Relaxed structures from a DFT study of an O vacancy in a stack of amorphous Al2O3 between TiN(001) electrodes with 5.2 more O per nm²

They can include metastable forms and reference structures, such as a clean host or a free molecule. Learned potentials proposed many of the starting structures, and made any amorphous part.

A periodic cell (Al68N65O113Ti65), relaxed in r2SCAN:
311
Lattice="10.79 0 0 0 10.79 0 0.1492 -0.0123 27.499" pbc="T T T"
Ti 8.82 4.151 0.007
N 0.968 0.536 0.134
N 5.146 1.313 0.148
N 9.306 2.173 0.129
N 2.664 2.975 0.144
N 6.799 3.817 0.136
N 0.166 4.605 0.106
Ti 2.307 5.023 0.071
N 4.32 5.459 0.095
N 8.478 6.346 0.115
Ti 10.617 6.843 0.086
Ti 8.059 8.478 0.063
N 7.624 10.456 0.14
N 1.832 7.152 0.236
N 5.939 7.95 0.191
N 10.116 8.836 0.182
N 3.49 9.61 0.202
N 8.872 4.23 2.134
N 9.705 0.097 2.2
Ti 0.977 0.531 2.229
N 3.069 0.911 2.208
Ti 5.143 1.338 2.208
N 7.214 1.743 2.197
Ti 9.297 2.132 2.214
N 0.582 2.572 2.183
Ti 2.684 2.966 2.226
N 4.728 3.395 2.227
Ti 6.771 3.791 2.214
Ti 0.171 4.601 2.198
N 2.244 5.052 2.186
Ti 4.329 5.459 2.241
N 6.384 5.891 2.162
Ti 8.447 6.316 2.196
N 10.541 6.73 2.189
N 3.898 7.547 2.226
Ti 5.925 7.971 2.222
N 8.04 8.396 2.177
N 1.411 9.232 2.222
Ti 3.486 9.635 2.237
N 5.554 10.047 2.208
Ti 7.626 10.483 2.233
Ti 1.862 7.155 2.257
Ti 10.129 8.857 2.259
Ti 9.707 0.091 4.334
N 0.991 0.5 4.331
N 5.145 1.325 4.326
Ti 7.218 1.744 4.344
N 9.293 2.157 4.321
Ti 0.58 2.576 4.35
N 2.654 2.986 4.331
N 6.8 3.816 4.328
Ti 8.877 4.238 4.314
N 0.162 4.649 4.319
Ti 2.234 5.061 4.315
N 4.313 5.473 4.347
Ti 6.389 5.885 4.32
N 8.462 6.31 4.317
Ti 10.533 6.724 4.299
N 5.971 7.967 4.333
Ti 8.047 8.385 4.305
Ti 1.403 9.213 4.337
N 3.481 9.625 4.338
Ti 5.558 10.043 4.347
N 7.634 10.461 4.336
Ti 3.072 0.907 4.352
Ti 4.731 3.397 4.364
N 1.82 7.139 4.35
Ti 3.893 7.552 4.369
N 10.121 8.805 4.351
Ti 0.985 0.477 6.441
Ti 5.147 1.307 6.427
Ti 9.311 2.136 6.434
Ti 2.64 2.985 6.431
Ti 6.811 3.822 6.449
Ti 0.156 4.674 6.425
Ti 8.487 6.344 6.425
N 10.526 6.729 6.449
Ti 5.997 7.975 6.427
Ti 3.475 9.618 6.43
Ti 7.656 10.441 6.434
N 9.713 0.079 6.464
N 3.065 0.905 6.487
N 7.226 1.734 6.476
N 0.579 2.579 6.489
N 4.725 3.397 6.493
N 8.883 4.239 6.477
N 2.227 5.063 6.484
Ti 4.299 5.483 6.466
N 6.395 5.896 6.475
Ti 1.776 7.14 6.462
N 3.897 7.551 6.5
N 8.05 8.389 6.481
Ti 10.111 8.8 6.47
N 1.399 9.209 6.476
N 5.562 10.036 6.476
N 1.027 0.5 8.496
N 5.134 1.314 8.491
N 9.315 2.16 8.481
N 2.65 2.969 8.511
N 6.818 3.806 8.493
N 4.315 5.486 8.522
N 8.449 6.339 8.508
N 1.787 7.126 8.49
N 5.999 7.964 8.51
N 10.094 8.801 8.541
N 3.485 9.614 8.502
N 7.645 10.455 8.543
N 0.14 4.679 8.566
Ti 3.061 0.873 8.701
Ti 7.239 1.686 8.677
Ti 0.605 2.565 8.694
Ti 4.671 3.329 8.652
Ti 8.908 4.223 8.654
Ti 6.464 5.941 8.688
Ti 3.918 7.587 8.665
Ti 5.545 10.035 8.748
Ti 2.164 5.101 8.762
Ti 1.413 9.183 8.822
Ti 9.771 0.098 8.894
Ti 8.008 8.442 8.876
Ti 10.436 6.766 8.987
O 7.179 1.93 10.467
O 4.854 3.601 10.497
O 8.647 4.13 10.546
O 2.502 5.176 10.528
O 6.296 5.589 10.492
O 3.93 7.306 10.536
O 1.581 8.982 10.527
O 5.504 9.94 10.545
O 10.012 0.172 10.571
O 3.117 0.916 10.615
O 0.579 2.627 10.6
O 10.124 6.902 10.706
Al 6.767 3.774 10.834
Al 4.415 5.52 10.77
O 7.884 8.52 10.796
Al 10.002 3.457 11.5
Al 1.982 1.909 11.643
Al 2.654 8.09 11.581
Al 4.366 0.145 11.76
Al 9.244 7.966 11.842
Al 6.831 9.636 11.925
Al 7.328 1.472 12.238
O 2.683 3.387 12.255
Al 1.902 4.996 12.306
Al 10.093 0.085 12.407
O 9.084 2.256 12.442
O 3.604 9.372 12.37
O 8.261 10.661 12.368
O 5.978 0.322 12.524
O 6.385 3.094 12.505
O 0.151 4.563 12.468
O 4.516 5.235 12.511
O 10.431 9.092 12.538
O 1.994 6.79 12.559
O 1.029 0.896 12.7
Al 4.498 3.323 12.713
O 4.008 1.486 12.953
O 6.064 8.566 13.242
O 8.605 7.777 13.52
Al 4.403 8.751 13.824
O 10.027 0.554 14.25
Al 9.261 2.508 14.196
Al 10.444 8.352 14.171
O 8.91 4.291 14.306
O 1.908 4.952 14.311
Al 4.935 5.622 14.276
Al 10.752 4.666 14.357
O 10.699 6.561 14.438
O 3.868 7.159 14.397
O 1.487 8.625 14.416
Al 0.956 1.285 14.495
O 4.419 3.863 14.504
Al 1.979 6.846 14.452
Al 7.181 8.098 14.547
O 0.142 2.857 14.605
Al 4.02 1.068 14.685
O 2.563 2.025 14.915
O 3.849 10.069 14.929
O 7.993 1.625 15.034
Al 7.685 5.216 15.181
Al 2.813 3.719 15.264
O 7.397 9.768 15.335
Al 8.861 10.742 15.428
O 9.856 9.092 15.683
Al 2.27 9.551 15.652
O 1.328 0.193 15.897
O 5.2 1.5 15.929
Al 6.74 2.307 15.985
O 6.138 7.934 16.145
O 1.511 6.837 16.213
O 6.96 4.005 16.279
O 8.647 6.35 16.281
Al 10.512 6.46 16.266
O 10.688 4.726 16.362
O 4.35 5.538 16.53
O 2.345 3.711 17.017
Al 6.894 9.364 16.99
Al 5.462 6.672 17.151
O 2.779 8.822 17.202
O 8.897 0.12 17.266
Al 0.606 3.649 17.51
Al 9.793 9.249 17.477
Al 1.311 0.702 17.647
O 10.803 1.976 17.566
O 6.958 1.915 17.738
O 3.28 0.864 17.816
Al 5.088 1.436 17.82
Al 1.706 7.433 17.82
O 10.496 7.474 17.84
Al 3.602 4.693 17.9
Al 8.278 6.738 17.981
O 8.136 8.518 17.951
O 0.548 9.896 18.032
O 5.65 10.205 17.979
Al 6.866 3.859 18.146
O 4.855 3.333 18.18
O 6.729 5.877 18.156
Al 4.12 9.259 18.209
Al 9.002 1.691 18.277
O 8.72 3.542 18.38
O 2.348 5.903 18.503
O 4.738 7.61 18.473
O 0.374 3.973 19.325
O 9.177 6.165 19.465
O 1.464 0.723 19.552
Al 3.196 1.023 19.614
O 1.419 7.872 19.625
O 5.024 1.266 19.748
Al 9.45 4.413 19.701
O 4.319 5.276 19.782
Al 0.931 9.793 19.785
O 3.726 9.905 19.819
O 6.618 3.79 19.905
Al 10.432 7.431 19.891
O 9.197 1.242 20.043
Al 4.853 3.353 20.136
Al 5.287 6.891 20.072
O 9.981 9.214 20.082
O 3.059 2.772 20.185
Al 2.761 6.281 20.181
Al 5.639 10.31 20.251
O 6.206 8.527 20.371
Al 1.523 3.48 20.624
Al 8.824 10.343 21.009
O 3.754 7.471 21.076
O 7.093 0.164 21.185
O 1.861 5.144 21.212
O 8.913 3.907 21.331
O 6.538 6.205 21.266
O 1.659 9.783 21.424
Al 6.895 4.394 21.531
Al 9.636 2.124 21.648
O 10.635 6.857 21.636
Al 3.382 9.17 21.612
Al 6.959 7.856 21.81
O 0.557 2.673 21.855
O 5.334 3.462 21.924
O 4.89 10.096 21.939
O 8.478 8.7 22.038
O 9.887 0.329 22.253
Al 0.927 5.766 22.534
Al 6.029 0.404 22.687
Al 0.658 10.45 22.734
Al 9.74 7.797 22.864
O 7.279 4.636 23.28
O 4.715 1.376 23.438
O 9.029 2.45 23.396
O 1.628 0.92 23.524
Al 4.497 3.324 23.535
O 2.754 3.522 23.465
O 6.409 7.74 23.511
O 0.222 8.872 23.493
O 3.031 9.431 23.474
Al 1.24 2.712 23.616
Al 9.008 4.324 23.623
O 0.136 4.572 23.609
O 1.999 6.72 23.57
O 9.012 6.446 23.721
O 4.681 5.286 23.797
O 7.33 10.633 23.802
Al 3.298 0.373 23.984
Al 6.278 5.954 23.97
Al 1.819 8.37 24.215
Al 8.53 1.076 24.434
Al 3.235 5.853 24.557
Al 6.953 9.05 24.631
O 0.686 2.87 25.437
O 4.872 3.311 25.403
O 9.716 0.251 25.457
O 9.195 4.52 25.519
Al 0.331 4.755 25.497
Al 8.748 6.471 25.509
O 3.778 7.283 25.513
O 7.449 1.813 25.609
O 6.904 6.015 25.618
O 8.229 8.289 25.615
O 5.671 9.711 25.613
O 3.251 0.754 25.669
O 2.134 5.085 25.696
O 1.574 9.087 25.749
O 10.627 6.55 25.752
Ti 4.889 3.357 27.109
Ti 9.857 0.097 27.211
Ti 7.332 1.712 27.332
Ti 0.749 2.508 27.267
Ti 3.988 7.533 27.255
Ti 5.651 9.991 27.348
Ti 3.237 0.9 27.377
Ti 6.479 5.899 27.466
Ti 1.561 9.252 27.461

A periodic cell (Al68N65O113Ti65), relaxed in r2SCAN:
311
Lattice="10.79 0 0 0 10.79 0 0.1492 -0.0123 27.499" pbc="T T T"
Ti 6.296 5.933 0.008
N 0.952 0.545 0.14
N 9.285 2.176 0.147
Ti 8.801 4.146 0.073
N 0.145 4.61 0.133
Ti 2.293 5.039 0.095
N 4.29 5.497 0.065
N 8.468 6.357 0.129
Ti 10.602 6.853 0.115
Ti 8.056 8.494 0.088
N 7.596 10.464 0.14
N 5.128 1.316 0.16
N 2.651 2.977 0.159
N 6.774 3.823 0.165
N 1.824 7.166 0.23
N 5.906 7.956 0.185
N 10.1 8.848 0.184
N 3.473 9.597 0.196
N 9.683 0.103 2.203
Ti 0.96 0.533 2.24
N 3.049 0.914 2.211
Ti 5.12 1.336 2.221
N 7.189 1.748 2.207
Ti 9.274 2.133 2.232
N 0.563 2.577 2.193
Ti 2.667 2.974 2.236
N 4.704 3.405 2.237
Ti 6.738 3.796 2.229
N 8.849 4.236 2.157
Ti 0.158 4.61 2.209
N 2.224 5.061 2.203
Ti 4.302 5.481 2.249
N 6.36 5.902 2.171
Ti 8.424 6.33 2.206
N 10.523 6.738 2.201
N 3.876 7.554 2.248
Ti 5.889 7.981 2.224
N 8.017 8.405 2.186
N 1.391 9.239 2.225
Ti 3.461 9.629 2.234
N 5.53 10.051 2.213
Ti 7.603 10.487 2.243
Ti 1.849 7.17 2.268
Ti 10.115 8.867 2.271
Ti 9.681 0.097 4.338
N 0.967 0.505 4.332
N 5.121 1.331 4.333
N 9.268 2.163 4.33
N 2.63 2.992 4.336
N 6.774 3.823 4.343
Ti 8.853 4.246 4.329
N 0.138 4.657 4.328
Ti 2.211 5.067 4.326
Ti 6.365 5.892 4.323
N 8.437 6.316 4.329
Ti 10.509 6.729 4.308
N 5.947 7.973 4.337
Ti 8.021 8.391 4.316
Ti 1.381 9.218 4.343
N 3.456 9.631 4.34
N 7.609 10.468 4.34
Ti 3.051 0.911 4.36
Ti 7.189 1.749 4.352
Ti 0.56 2.585 4.366
Ti 4.703 3.404 4.386
N 4.289 5.481 4.358
N 1.797 7.145 4.357
Ti 3.871 7.559 4.391
N 10.097 8.811 4.356
Ti 5.533 10.048 4.364
Ti 0.953 0.48 6.433
Ti 5.127 1.321 6.433
Ti 9.276 2.145 6.439
Ti 2.62 2.99 6.437
Ti 0.122 4.684 6.431
Ti 8.456 6.346 6.436
Ti 5.969 7.972 6.434
Ti 3.446 9.621 6.433
Ti 7.634 10.456 6.434
N 9.685 0.086 6.471
N 3.04 0.911 6.488
N 7.198 1.743 6.492
N 0.551 2.586 6.496
N 4.699 3.403 6.517
Ti 6.78 3.829 6.465
N 8.853 4.245 6.491
N 2.201 5.07 6.502
Ti 4.284 5.487 6.481
N 6.369 5.901 6.494
N 10.498 6.734 6.46
Ti 1.753 7.148 6.463
N 3.872 7.555 6.513
N 8.023 8.395 6.501
Ti 10.088 8.802 6.464
N 1.374 9.214 6.481
N 5.537 10.042 6.492
N 0.992 0.505 8.486
N 5.108 1.323 8.501
N 9.278 2.165 8.488
N 2.621 2.976 8.518
N 6.777 3.805 8.546
N 4.298 5.484 8.545
N 8.42 6.343 8.521
N 1.755 7.128 8.5
N 5.97 7.971 8.53
N 10.07 8.807 8.535
N 3.464 9.619 8.51
N 7.621 10.466 8.537
Ti 0.583 2.566 8.648
Ti 4.636 3.333 8.636
Ti 8.88 4.229 8.635
N 0.114 4.687 8.581
Ti 3.9 7.595 8.639
Ti 3.033 0.874 8.659
Ti 7.21 1.69 8.686
Ti 2.125 5.105 8.71
Ti 6.433 5.947 8.708
Ti 5.524 10.048 8.688
Ti 9.732 0.107 8.849
Ti 7.982 8.448 8.817
Ti 1.375 9.197 8.792
Ti 10.416 6.771 8.973
O 9.947 0.182 10.541
O 7.133 1.907 10.514
O 2.495 5.149 10.523
O 6.247 5.588 10.534
O 3.899 7.311 10.547
O 1.521 9.032 10.514
O 3.071 0.911 10.575
O 0.568 2.635 10.604
O 4.79 3.595 10.601
O 8.612 4.124 10.561
O 5.537 10.037 10.558
O 10.125 6.909 10.712
Al 6.743 3.768 10.813
Al 4.377 5.53 10.765
O 7.874 8.552 10.803
Al 9.988 3.458 11.447
Al 2.61 8.123 11.508
Al 1.948 1.889 11.607
Al 4.367 0.146 11.673
Al 9.24 7.99 11.796
Al 6.812 9.66 11.873
Al 1.858 5.055 12.192
Al 10.061 0.112 12.326
Al 7.28 1.492 12.281
O 3.58 9.385 12.328
O 2.519 3.371 12.413
O 0.097 4.625 12.436
O 8.226 10.7 12.414
O 9.153 2.258 12.477
O 6.387 3.109 12.546
O 1.897 6.86 12.518
O 10.389 9.132 12.548
O 1.01 0.817 12.643
Al 4.481 3.314 12.586
O 4.375 5.247 12.564
O 5.929 0.271 12.704
O 4.005 1.521 12.789
O 6.077 8.498 13.192
O 8.629 7.773 13.53
Al 4.409 8.72 13.725
Al 9.492 2.415 14.205
Al 10.803 4.747 14.237
O 1.977 5.058 14.24
Al 10.385 8.403 14.17
O 10.077 0.588 14.285
Al 1.045 1.046 14.444
O 4.204 3.682 14.443
Al 4.192 5.461 14.353
Al 1.877 6.944 14.397
O 3.747 7.212 14.368
Al 4.243 0.962 14.498
O 0.505 2.868 14.539
O 10.704 6.599 14.49
Al 7.253 8.284 14.47
O 1.423 8.684 14.47
O 9.126 4.142 14.552
O 2.666 1.628 14.827
Al 2.442 3.348 14.775
O 3.936 9.986 14.909
O 8.147 1.685 15.122
O 7.38 9.864 15.316
Al 8.887 10.775 15.468
O 9.815 9.111 15.714
Al 2.357 9.525 15.68
O 5.299 1.474 15.847
Al 6.792 2.348 15.933
O 1.282 0.068 15.969
O 6.351 7.777 16.004
Al 8.743 4.572 16.231
O 4.505 5.553 16.22
O 1.598 6.751 16.218
O 7.04 4.043 16.274
Al 10.6 6.586 16.337
O 10.63 4.756 16.434
O 8.798 6.32 16.518
O 2.303 3.599 16.66
Al 6.923 9.304 16.934
Al 5.562 6.634 17.083
O 8.915 0.125 17.276
O 2.768 8.785 17.255
O 10.79 2.015 17.388
Al 0.707 3.627 17.44
Al 3.615 4.526 17.398
Al 1.381 0.79 17.612
Al 9.884 9.324 17.553
Al 5.166 1.312 17.739
O 7.013 1.944 17.712
O 3.281 0.904 17.794
O 10.697 7.667 17.826
O 5.607 10.154 17.754
Al 1.849 7.292 17.863
O 8.159 8.553 17.968
O 4.875 3.429 18.08
O 8.768 3.697 18.136
Al 6.76 3.859 18.136
Al 8.257 6.8 18.119
Al 9.059 1.694 18.182
O 6.753 5.846 18.155
Al 4.146 9.214 18.219
O 0.489 10.195 18.299
O 2.685 5.709 18.355
O 4.866 7.592 18.416
O 0.441 3.932 19.205
O 9.32 6.212 19.431
Al 3.308 1.076 19.594
O 5.154 1.166 19.606
O 1.493 1.279 19.568
Al 9.548 4.444 19.603
O 1.538 7.399 19.655
O 3.763 9.942 19.781
O 9.531 1.255 19.913
O 6.651 3.775 19.88
Al 10.589 7.499 19.965
Al 0.373 10.673 20.008
O 4.447 5.337 20.095
O 9.906 9.223 20.138
Al 4.871 3.579 20.221
Al 2.812 6.147 20.165
Al 5.299 6.929 20.153
O 3.264 2.777 20.266
Al 5.677 10.325 20.326
O 6.27 8.555 20.439
Al 1.569 3.247 20.493
O 3.757 7.542 21.023
O 1.851 4.974 21.119
O 7.168 0.179 21.234
O 8.942 3.82 21.155
O 6.682 6.201 21.238
O 1.584 9.998 21.235
Al 8.773 10.13 21.256
Al 7.018 4.365 21.52
Al 3.293 9.237 21.489
Al 9.702 2.129 21.642
O 10.628 6.809 21.669
O 0.607 2.671 21.862
Al 7.011 7.803 21.88
O 4.858 10.177 21.936
O 5.461 3.424 21.962
O 10.051 0.275 22.117
O 8.517 8.634 22.221
Al 0.947 5.65 22.443
Al 6.023 0.44 22.742
Al 0.823 10.363 22.824
Al 9.841 7.713 22.988
O 7.356 4.614 23.268
O 9.039 2.415 23.363
O 2.899 9.487 23.355
O 1.671 0.988 23.532
O 4.71 1.409 23.474
O 2.017 6.603 23.459
O 6.402 7.717 23.539
O 0.343 8.787 23.507
Al 4.573 3.337 23.57
O 2.797 3.686 23.568
O 0.14 4.524 23.615
Al 1.271 2.777 23.653
Al 9.037 4.309 23.753
O 4.752 5.267 23.791
O 9.017 6.395 23.788
O 7.345 10.642 23.816
Al 3.3 0.388 24.006
Al 6.335 5.923 23.998
Al 2.044 8.203 24.319
Al 3.167 5.606 24.428
Al 8.506 1.112 24.502
Al 6.958 9.04 24.659
O 3.535 7.299 25.349
O 4.876 3.321 25.427
O 9.705 0.262 25.462
O 0.692 2.872 25.459
O 7.414 1.861 25.622
O 9.204 4.489 25.568
Al 0.321 4.752 25.562
O 6.917 5.995 25.641
Al 8.742 6.468 25.579
O 8.234 8.288 25.624
O 5.639 9.697 25.59
O 3.264 0.734 25.686
O 2.103 5.08 25.728
O 1.591 9.13 25.723
O 10.623 6.545 25.774
Ti 4.873 3.369 27.141
Ti 3.911 7.527 27.136
Ti 9.837 0.11 27.233
Ti 0.738 2.505 27.304
Ti 5.623 9.977 27.349
Ti 3.226 0.911 27.4
Ti 7.303 1.718 27.364
Ti 1.533 9.267 27.441

A periodic cell (Al68N65O113Ti65), relaxed in r2SCAN:
311
Lattice="10.79 0 0 0 10.79 0 0.1492 -0.0123 27.499" pbc="T T T"
N 0.947 0.558 0.137
N 9.28 2.189 0.141
Ti 8.795 4.158 0.062
N 0.14 4.624 0.127
Ti 2.288 5.053 0.087
N 4.286 5.51 0.057
N 8.463 6.373 0.121
Ti 10.597 6.867 0.104
Ti 8.05 8.508 0.07
N 7.593 10.476 0.135
N 5.124 1.329 0.155
N 2.645 2.99 0.155
N 6.771 3.834 0.154
N 1.818 7.179 0.221
N 5.903 7.97 0.174
N 10.095 8.861 0.177
N 3.468 9.612 0.189
N 8.845 4.252 2.148
N 9.679 0.118 2.196
Ti 0.955 0.547 2.233
N 3.044 0.929 2.206
Ti 5.116 1.351 2.211
N 7.186 1.763 2.2
Ti 9.269 2.149 2.223
N 0.558 2.592 2.188
Ti 2.663 2.988 2.227
N 4.699 3.42 2.225
Ti 6.735 3.814 2.218
Ti 0.152 4.626 2.2
N 2.219 5.076 2.193
Ti 4.298 5.497 2.237
N 6.356 5.918 2.158
Ti 8.419 6.344 2.195
N 10.518 6.754 2.191
N 3.872 7.57 2.234
Ti 5.885 7.995 2.212
N 8.013 8.421 2.177
N 1.386 9.255 2.217
Ti 3.457 9.644 2.223
N 5.526 10.067 2.203
Ti 7.598 10.504 2.233
Ti 1.844 7.186 2.258
Ti 10.11 8.881 2.261
Ti 9.678 0.114 4.327
N 0.963 0.521 4.329
N 5.116 1.349 4.322
Ti 7.184 1.769 4.347
N 9.264 2.18 4.319
N 2.626 3.008 4.327
N 6.77 3.842 4.329
Ti 8.85 4.263 4.316
N 0.135 4.673 4.314
Ti 2.206 5.083 4.313
N 4.283 5.498 4.342
Ti 6.358 5.912 4.307
N 8.433 6.335 4.31
Ti 10.508 6.747 4.298
N 1.793 7.162 4.345
N 5.941 7.991 4.319
Ti 8.018 8.411 4.315
N 10.095 8.829 4.345
Ti 1.377 9.237 4.334
N 3.451 9.648 4.329
Ti 5.528 10.065 4.35
N 7.605 10.486 4.325
Ti 3.046 0.928 4.354
Ti 0.557 2.6 4.363
Ti 4.698 3.421 4.37
Ti 3.864 7.578 4.37
Ti 0.944 0.495 6.434
Ti 5.114 1.339 6.419
Ti 9.279 2.158 6.429
Ti 2.615 3.003 6.429
Ti 6.773 3.863 6.449
Ti 0.125 4.699 6.415
Ti 8.458 6.365 6.41
N 10.498 6.754 6.449
Ti 1.754 7.166 6.448
Ti 5.951 7.99 6.411
Ti 10.099 8.832 6.45
Ti 3.431 9.642 6.422
Ti 7.637 10.479 6.417
N 9.682 0.105 6.464
N 3.033 0.928 6.492
N 7.193 1.767 6.476
N 0.548 2.6 6.488
N 4.692 3.423 6.499
N 8.852 4.265 6.474
N 2.197 5.085 6.487
Ti 4.269 5.506 6.46
N 6.362 5.925 6.469
N 3.864 7.575 6.496
N 8.022 8.417 6.487
N 1.371 9.233 6.475
N 5.531 10.063 6.47
N 0.971 0.515 8.524
N 5.103 1.341 8.492
N 9.28 2.175 8.477
N 2.618 2.987 8.514
N 6.774 3.869 8.512
N 4.281 5.51 8.517
N 8.421 6.36 8.489
N 1.76 7.143 8.488
N 5.96 7.985 8.485
N 10.079 8.84 8.528
N 3.454 9.64 8.481
N 7.617 10.497 8.527
Ti 7.215 1.716 8.615
Ti 0.564 2.574 8.612
Ti 4.625 3.357 8.622
Ti 8.883 4.279 8.609
N 0.118 4.699 8.557
Ti 3.877 7.607 8.646
Ti 5.512 10.052 8.648
Ti 3.046 0.894 8.667
Ti 2.13 5.112 8.71
Ti 6.417 5.993 8.658
Ti 8.007 8.451 8.711
Ti 1.379 9.221 8.8
Ti 9.709 0.12 8.916
Ti 10.445 6.778 8.921
O 7.181 2.078 10.416
O 4.795 3.633 10.545
O 8.63 4.196 10.543
O 2.494 5.134 10.52
O 6.217 5.672 10.502
O 3.884 7.32 10.545
O 1.598 9.058 10.512
O 5.452 9.899 10.486
O 3.132 0.936 10.629
O 0.517 2.605 10.59
O 9.766 0.148 10.656
Al 6.73 3.902 10.71
O 10.189 6.888 10.653
O 7.953 8.535 10.694
Al 4.364 5.545 10.766
Al 9.967 3.463 11.429
Al 1.878 1.859 11.545
Al 2.64 8.146 11.574
Al 4.443 0.142 11.679
Al 9.326 7.979 11.74
Al 6.866 9.636 11.658
Al 7.282 1.794 12.149
O 6.253 0.413 12.242
Al 1.936 5.006 12.22
O 2.587 3.263 12.365
O 0.142 4.568 12.42
O 3.652 9.389 12.403
Al 10.113 10.718 12.408
O 9.055 2.236 12.465
O 6.383 3.291 12.476
O 1.94 6.831 12.541
O 10.607 9.001 12.508
O 1.017 0.772 12.632
Al 4.489 3.286 12.612
O 4.32 5.217 12.562
O 8.341 10.1 12.795
O 4.278 1.433 12.948
O 6.139 8.648 13.105
O 8.761 7.635 13.44
Al 4.519 8.694 13.804
Al 7.639 8.866 13.979
Al 10.455 8.294 14.144
Al 9.488 2.405 14.195
Al 10.819 4.711 14.214
O 1.986 4.996 14.218
O 10.085 0.594 14.265
Al 1.048 1.046 14.437
Al 4.294 5.444 14.385
Al 1.943 6.884 14.425
O 3.812 7.172 14.368
O 0.494 2.845 14.52
O 4.229 3.667 14.46
O 9.129 4.135 14.514
O 10.764 6.533 14.519
O 1.469 8.612 14.524
Al 4.216 0.958 14.648
O 2.652 1.642 14.826
Al 2.468 3.357 14.843
O 3.972 9.976 14.966
O 8.179 1.699 15.161
O 7.373 9.938 15.363
Al 8.923 0.015 15.506
O 9.804 9.116 15.625
Al 2.38 9.499 15.704
O 5.318 1.458 15.933
O 1.301 0.053 15.954
Al 6.824 2.307 16.011
O 6.088 7.873 16.134
Al 8.74 4.564 16.196
O 1.655 6.649 16.241
O 7.055 4.008 16.298
O 4.504 5.506 16.262
O 10.627 4.692 16.435
Al 10.64 6.513 16.351
O 8.826 6.29 16.52
O 2.313 3.575 16.688
Al 6.859 9.229 16.898
Al 5.494 6.645 17.153
O 8.998 0.136 17.284
O 2.782 8.752 17.265
O 10.818 1.999 17.41
Al 3.623 4.495 17.445
Al 0.714 3.609 17.475
Al 9.898 9.297 17.5
Al 1.393 0.766 17.616
O 3.292 0.895 17.806
Al 5.191 1.292 17.814
O 7.04 1.915 17.773
O 10.735 7.655 17.774
Al 1.871 7.255 17.871
O 8.183 8.553 17.915
O 5.641 10.134 17.884
O 4.89 3.408 18.123
Al 8.243 6.799 18.089
Al 9.082 1.685 18.215
O 8.774 3.675 18.174
Al 6.781 3.87 18.166
O 6.745 5.84 18.164
Al 4.154 9.166 18.251
O 0.514 10.15 18.28
O 2.667 5.648 18.401
O 4.76 7.518 18.533
O 0.434 3.922 19.232
O 9.321 6.224 19.415
Al 3.293 1.059 19.613
O 1.489 1.245 19.565
Al 9.542 4.453 19.618
O 5.132 1.179 19.662
O 1.534 7.382 19.657
O 3.741 9.929 19.793
O 9.54 1.216 19.946
O 6.656 3.771 19.906
Al 10.587 7.494 19.971
Al 0.396 10.628 19.984
Al 4.873 3.541 20.236
O 4.435 5.303 20.159
Al 2.807 6.131 20.193
Al 5.27 6.903 20.223
O 9.922 9.216 20.151
O 3.245 2.766 20.283
Al 5.677 10.299 20.297
O 6.259 8.526 20.45
Al 1.564 3.257 20.518
O 1.834 4.97 21.148
O 3.731 7.52 21.089
O 7.163 0.168 21.212
O 8.951 3.823 21.176
Al 8.779 10.147 21.243
O 6.672 6.188 21.287
O 1.572 9.992 21.257
Al 7.015 4.353 21.541
Al 3.292 9.23 21.506
Al 9.706 2.118 21.659
O 10.616 6.811 21.672
O 0.61 2.657 21.878
Al 7.017 7.805 21.885
O 4.86 10.166 21.925
O 5.472 3.389 21.981
O 10.013 0.276 22.182
O 8.515 8.646 22.216
Al 0.927 5.658 22.454
Al 6.013 0.446 22.712
Al 0.796 10.37 22.834
Al 9.832 7.726 22.984
O 7.351 4.604 23.288
O 9.038 2.423 23.372
O 2.91 9.481 23.367
O 1.666 0.98 23.547
O 4.7 1.398 23.475
O 2.004 6.6 23.47
O 6.396 7.726 23.542
O 0.341 8.785 23.515
Al 4.574 3.323 23.577
O 2.797 3.683 23.582
O 0.132 4.527 23.622
Al 1.273 2.769 23.66
Al 9.033 4.302 23.752
O 4.751 5.261 23.789
O 9.007 6.405 23.782
O 7.329 10.652 23.803
Al 3.298 0.376 24.008
Al 6.331 5.929 23.985
Al 2.039 8.203 24.315
Al 3.161 5.592 24.414
Al 8.503 1.105 24.484
Al 6.946 9.054 24.646
O 3.535 7.299 25.347
O 4.876 3.32 25.431
O 9.699 0.265 25.46
O 0.687 2.877 25.461
O 7.416 1.86 25.613
O 9.199 4.5 25.568
Al 0.315 4.762 25.555
O 6.909 6.007 25.634
Al 8.734 6.479 25.568
O 8.225 8.303 25.617
O 5.633 9.709 25.587
O 3.26 0.744 25.686
O 2.098 5.086 25.726
O 1.592 9.137 25.72
O 10.617 6.555 25.767
Ti 4.87 3.379 27.143
Ti 3.907 7.537 27.124
Ti 9.833 0.122 27.227
Ti 7.301 1.731 27.349
Ti 0.733 2.518 27.3
Ti 5.618 9.991 27.342
Ti 3.221 0.924 27.395
Ti 1.53 9.28 27.434
Ti 6.44 5.935 27.492
